Relaxed structures from a DFT study of MoO(OH)Cl2 adsorbed on Mo/N-terminated β-Mo2N(001)

They can include metastable forms and reference structures, such as a clean host or a free molecule. Learned potentials proposed many of the starting structures, and made any amorphous part.

A slab (Cl2HMo73N36O2), relaxed in rev-vdW-DF2 with the first 72 atoms held:
114
Lattice="12.0037 0 0 -3.0009 9.0027 0 0 0 25" pbc="T T F"
Mo 1.511 1.5 6
Mo 7.512 1.5 6
Mo -1.49 4.501 6
Mo 4.511 4.501 6
Mo 1.51 7.502 6
Mo 7.512 7.502 6
N 0.01 0 6.094
N 6.012 0 6.094
N 3.011 3.001 6.094
N 9.013 3.001 6.094
N 0.01 6.002 6.094
N 6.012 6.002 6.094
Mo 4.511 1.5 6.188
Mo 10.513 1.5 6.188
Mo 1.511 4.501 6.188
Mo 7.512 4.501 6.188
Mo -1.49 7.502 6.188
Mo 4.511 7.502 6.188
Mo 3.011 0 7.997
Mo 9.013 0 7.997
Mo 0.01 3.001 7.997
Mo 6.012 3.001 7.997
Mo 3.011 6.002 7.997
Mo 9.013 6.002 7.997
N 1.511 1.5 8.091
N 7.512 1.5 8.091
N -1.49 4.501 8.091
N 4.511 4.501 8.091
N 1.51 7.502 8.091
N 7.512 7.502 8.091
Mo 0.01 0 8.185
Mo 6.012 0 8.185
Mo 3.011 3.001 8.185
Mo 9.013 3.001 8.185
Mo 0.01 6.002 8.185
Mo 6.012 6.002 8.185
Mo 4.511 1.5 9.993
Mo 10.513 1.5 9.993
Mo 1.511 4.501 9.993
Mo 7.512 4.501 9.993
Mo -1.49 7.502 9.993
Mo 4.511 7.502 9.993
N 3.011 0 10.088
N 9.013 0 10.088
N 0.01 3.001 10.088
N 6.012 3.001 10.088
N 3.011 6.002 10.088
N 9.013 6.002 10.088
Mo 1.511 1.5 10.182
Mo 7.512 1.5 10.182
Mo -1.49 4.501 10.182
Mo 4.511 4.501 10.182
Mo 1.51 7.502 10.182
Mo 7.512 7.502 10.182
Mo 0.01 0 11.99
Mo 6.012 0 11.99
Mo 3.011 3.001 11.99
Mo 9.013 3.001 11.99
Mo 0.01 6.002 11.99
Mo 6.012 6.002 11.99
N 4.511 1.5 12.084
N 10.513 1.5 12.084
N 1.511 4.501 12.084
N 7.512 4.501 12.084
N -1.49 7.502 12.084
N 4.511 7.502 12.084
Mo 3.011 0 12.178
Mo 9.013 0 12.178
Mo 0.01 3.001 12.178
Mo 6.012 3.001 12.178
Mo 3.011 6.002 12.178
Mo 9.013 6.002 12.178
N 0.009 0.004 14.035
N 3.026 2.987 14.048
N 0.02 5.996 14.043
N 3.015 9.001 14.049
Mo 1.492 1.487 14.138
N 9.005 3.016 14.053
N 6.018 6.005 14.057
Mo 1.51 7.482 14.114
Mo 4.556 1.536 14.247
Mo 7.5 1.508 14.152
Mo -1.487 4.53 14.154
Mo 1.511 4.476 14.249
Mo 4.523 4.495 14.158
Mo -1.497 7.5 14.244
Mo 7.542 7.51 14.166
Mo 10.518 1.522 14.254
Mo 7.481 4.478 14.254
Mo 4.507 7.494 14.26
Mo 6.049 0.015 16.043
Mo 0.01 2.999 15.965
Mo 3.021 3.026 16.037
Mo 6.01 3 15.972
Mo 8.999 2.956 16.042
Mo 3.021 6.006 15.967
Mo 5.99 9.001 15.966
Mo -0.059 6.027 16.115
Mo 5.968 5.987 16.051
Mo 9.021 6.021 16.098
Mo -2.944 8.936 16.131
Mo -0.009 8.976 16.08
N 1.574 7.48 16.214
N 1.495 1.555 16.255
N 10.495 4.438 16.258
N 7.435 7.519 16.269
N 7.498 1.511 16.355
N 4.515 4.485 16.356
Mo -1.389 7.578 18.047
O -0.123 8.88 18.087
O -2.932 8.931 18.228
Cl 0.214 5.817 18.566
Cl 8.857 5.907 18.6
H 8.267 8.519 18.598

A slab (Cl2HMo73N36O2), relaxed in rev-vdW-DF2 with the first 72 atoms held:
114
Lattice="12.0037 0 0 -3.0009 9.0027 0 0 0 25" pbc="T T F"
Mo 1.511 1.5 6
Mo 7.512 1.5 6
Mo -1.49 4.501 6
Mo 4.511 4.501 6
Mo 1.51 7.502 6
Mo 7.512 7.502 6
N 0.01 0 6.094
N 6.012 0 6.094
N 3.011 3.001 6.094
N 9.013 3.001 6.094
N 0.01 6.002 6.094
N 6.012 6.002 6.094
Mo 4.511 1.5 6.188
Mo 10.513 1.5 6.188
Mo 1.511 4.501 6.188
Mo 7.512 4.501 6.188
Mo -1.49 7.502 6.188
Mo 4.511 7.502 6.188
Mo 3.011 0 7.997
Mo 9.013 0 7.997
Mo 0.01 3.001 7.997
Mo 6.012 3.001 7.997
Mo 3.011 6.002 7.997
Mo 9.013 6.002 7.997
N 1.511 1.5 8.091
N 7.512 1.5 8.091
N -1.49 4.501 8.091
N 4.511 4.501 8.091
N 1.51 7.502 8.091
N 7.512 7.502 8.091
Mo 0.01 0 8.185
Mo 6.012 0 8.185
Mo 3.011 3.001 8.185
Mo 9.013 3.001 8.185
Mo 0.01 6.002 8.185
Mo 6.012 6.002 8.185
Mo 4.511 1.5 9.993
Mo 10.513 1.5 9.993
Mo 1.511 4.501 9.993
Mo 7.512 4.501 9.993
Mo -1.49 7.502 9.993
Mo 4.511 7.502 9.993
N 3.011 0 10.088
N 9.013 0 10.088
N 0.01 3.001 10.088
N 6.012 3.001 10.088
N 3.011 6.002 10.088
N 9.013 6.002 10.088
Mo 1.511 1.5 10.182
Mo 7.512 1.5 10.182
Mo -1.49 4.501 10.182
Mo 4.511 4.501 10.182
Mo 1.51 7.502 10.182
Mo 7.512 7.502 10.182
Mo 0.01 0 11.99
Mo 6.012 0 11.99
Mo 3.011 3.001 11.99
Mo 9.013 3.001 11.99
Mo 0.01 6.002 11.99
Mo 6.012 6.002 11.99
N 4.511 1.5 12.084
N 10.513 1.5 12.084
N 1.511 4.501 12.084
N 7.512 4.501 12.084
N -1.49 7.502 12.084
N 4.511 7.502 12.084
Mo 3.011 0 12.178
Mo 9.013 0 12.178
Mo 0.01 3.001 12.178
Mo 6.012 3.001 12.178
Mo 3.011 6.002 12.178
Mo 9.013 6.002 12.178
N -0.002 0.011 14.047
N 3.017 2.996 14.036
N 0.003 6.005 14.043
Mo 1.522 1.524 14.133
N 9.012 3.001 14.051
Mo -1.475 4.519 14.134
Mo 4.492 4.485 14.14
N 6.014 5.998 14.052
N 3.022 8.984 14.051
Mo 7.519 1.498 14.158
Mo 10.478 1.475 14.247
Mo 1.5 7.467 14.163
Mo 7.506 7.506 14.156
Mo 4.515 1.486 14.251
Mo 1.519 4.505 14.264
Mo 7.514 4.502 14.256
Mo -1.49 7.519 14.256
Mo 4.544 7.527 14.251
Mo 3.005 0.007 15.961
Mo 6.008 0.046 16.038
Mo 9.009 0.003 15.968
Mo 6.021 3.008 15.97
Mo 8.971 2.99 16.043
Mo 6.059 6.016 16.043
Mo 9.002 6 15.972
Mo 9.011 8.961 16.035
Mo 0.014 3.022 16.054
Mo 3.007 5.989 16.064
N 1.502 1.451 16.24
Mo 2.946 3.061 16.169
N 4.576 4.498 16.241
N 10.448 4.527 16.229
Mo 0.094 5.96 16.158
N 1.514 7.565 16.276
N 7.514 1.493 16.358
N 7.504 7.52 16.355
Mo 1.552 4.398 18.058
O 2.879 3.146 18.194
O 0.101 5.913 18.262
Cl -0.22 2.851 18.518
Cl 3.137 6.164 18.544
H 0.294 6.742 18.734
